Relaxed structures: R-3m PtCoO2(01-12) on F-43m SiC(110)

3 cells of PtCoO2(01-12) on 4 of SiC(110), with [01-1-1] along [1-10]; the film is strained by +3.0% and −0.1% in the plane and −0.9% along its normal. The learned potential PET-MAD placed the film on the substrate, for up to three pairs of terminations. DFT then relaxed up to 6 Å on each side of the interface, with the rest of the substrate held and the rest of the film rigid, and the same atoms of each slab alone.

The strained slab of R-3m PtCoO2(01-12) alone (15 Co, 30 O and 15 Pt atoms), relaxed in r2SCAN+rVV10:
60
Lattice="6.1523 0 0 0 8.7007 0 0 0 24" pbc="T T F"
O 0.057 1.009 6.886
O 0.057 3.91 6.886
O 0.057 6.81 6.886
Pt 1.943 1.009 7.434
Co 5.15 2.459 7.384
Pt 1.943 3.909 7.434
Co 5.15 5.36 7.384
Pt 1.943 6.81 7.434
Co 5.15 8.26 7.384
O 3.932 1.009 7.831
O 3.932 3.909 7.831
O 3.932 6.81 7.831
O 5.539 2.459 9.194
O 5.539 5.359 9.194
O 5.539 8.26 9.194
Co 4.397 1.009 9.664
Pt 1.319 2.459 9.708
Co 4.397 3.909 9.664
Pt 1.319 5.359 9.708
Co 4.397 6.81 9.664
Pt 1.319 8.26 9.708
O 3.26 2.459 10.185
O 3.26 5.359 10.185
O 3.26 8.26 10.185
O 4.9 1.009 11.499
O 4.9 3.909 11.499
O 4.9 6.809 11.499
Pt 0.687 1.009 12
Co 3.763 2.459 12.001
Pt 0.687 3.909 12
Co 3.763 5.359 12.001
Pt 0.687 6.809 12
Co 3.763 8.259 12.001
O 2.633 1.008 12.502
O 2.633 3.909 12.502
O 2.633 6.809 12.502
O 4.271 2.459 13.809
O 4.271 5.359 13.809
O 4.271 8.259 13.809
Co 3.144 1.008 14.326
Pt 0.063 2.458 14.279
Co 3.144 3.908 14.326
Pt 0.063 5.358 14.279
Co 3.144 6.808 14.326
Pt 0.063 8.258 14.279
O 2.011 2.458 14.8
O 2.011 5.358 14.8
O 2.011 8.258 14.8
O 3.624 1.006 16.172
O 3.624 3.907 16.172
O 3.624 6.807 16.172
Pt 5.607 1.009 16.549
Pt 5.607 3.909 16.549
Pt 5.607 6.809 16.549
Co 2.405 2.455 16.601
Co 2.405 5.355 16.601
Co 2.405 8.255 16.601
O 1.339 1.005 17.083
O 1.339 3.905 17.083
O 1.339 6.805 17.083
